Relaxed structures: Li2IrCl6

Sheets with different numbers of (0001) layers were taken from layered Li2IrCl6, stacked as in the bulk. Each sheet stands free in vacuum, and its atoms and in-plane lattice relaxed.

Li2IrCl6 (R-3), spin-polarized, relaxed in rVV10:
{"group": "R-3", "cell": {"a": 6.204, "c": 16.741}, "sites": [["Cl", "18f", 0.005, 0.6891, 0.0809], ["Ir", "3a", 0, 0, 0], ["Li", "6c", 0, 0, 0.3308]]}

A sheet of Li2IrCl6 (R-3), 1 layer, spin-polarized, relaxed in r2SCAN+rVV10:
9
Lattice="6.1734 0 0 -3.0867 5.3463 0 0 0 15.7087" pbc="T T F"
Cl 4.26 0 6.522
Cl 0.957 1.657 6.522
Cl -2.13 3.689 6.522
Ir 0 0 7.854
Li 3.087 1.782 7.854
Li 0 3.564 7.854
Cl 1.913 0 9.186
Cl -0.957 1.657 9.186
Cl 2.13 3.689 9.186

A sheet of Li2IrCl6 (R-3), 1 layer, spin-polarized, relaxed in rVV10:
9
Lattice="6.1996 0 0 -3.0998 5.369 0 0 0 15.7087" pbc="T T F"
Cl 4.26 0 6.494
Cl 0.97 1.68 6.494
Cl -2.13 3.689 6.494
Ir 0 0 7.854
Li 3.1 1.79 7.854
Li 0 3.579 7.854
Cl 1.939 0 9.214
Cl -0.97 1.68 9.214
Cl 2.13 3.689 9.214

A sheet of Li2IrCl6 (R-3), 2 layers, spin-polarized, relaxed in r2SCAN+rVV10:
18
Lattice="6.1651 0 0 -3.0825 5.3391 0 0 0 21.2886" pbc="T T F"
Cl 4.256 0.009 6.508
Cl 0.963 1.649 6.508
Cl 4.029 3.681 6.508
Li 3.083 1.78 7.833
Li 0 3.559 7.8
Ir 0 0 7.853
Cl -0.947 1.666 9.173
Cl 2.113 3.686 9.173
Cl -1.166 5.326 9.173
Cl 4.029 0.114 12.116
Cl 1.166 1.793 12.116
Cl 4.052 3.432 12.116
Ir 3.083 1.78 13.436
Li 0 0 13.455
Li 0 3.559 13.488
Cl 2.12 0.131 14.781
Cl 4.992 1.77 14.781
Cl 2.136 3.438 14.781

A sheet of Li2IrCl6 (R-3), 2 layers, spin-polarized, relaxed in rVV10:
18
Lattice="6.2 0 0 -3.1 5.3694 0 0 0 21.2886" pbc="T T F"
Cl 4.264 0.011 6.497
Cl 0.978 1.671 6.497
Cl 4.058 3.687 6.497
Li 3.1 1.79 7.835
Li 0 3.58 7.792
Ir 0 0 7.873
Cl -0.958 1.693 9.214
Cl 2.113 3.693 9.214
Cl -1.154 5.352 9.214
Cl 4.058 0.096 12.075
Cl 1.154 1.807 12.075
Cl 4.087 3.466 12.075
Ir 3.1 1.79 13.415
Li 0 0 13.453
Li 0 3.58 13.496
Cl 2.122 0.118 14.792
Cl 5.036 1.778 14.792
Cl 2.142 3.472 14.792
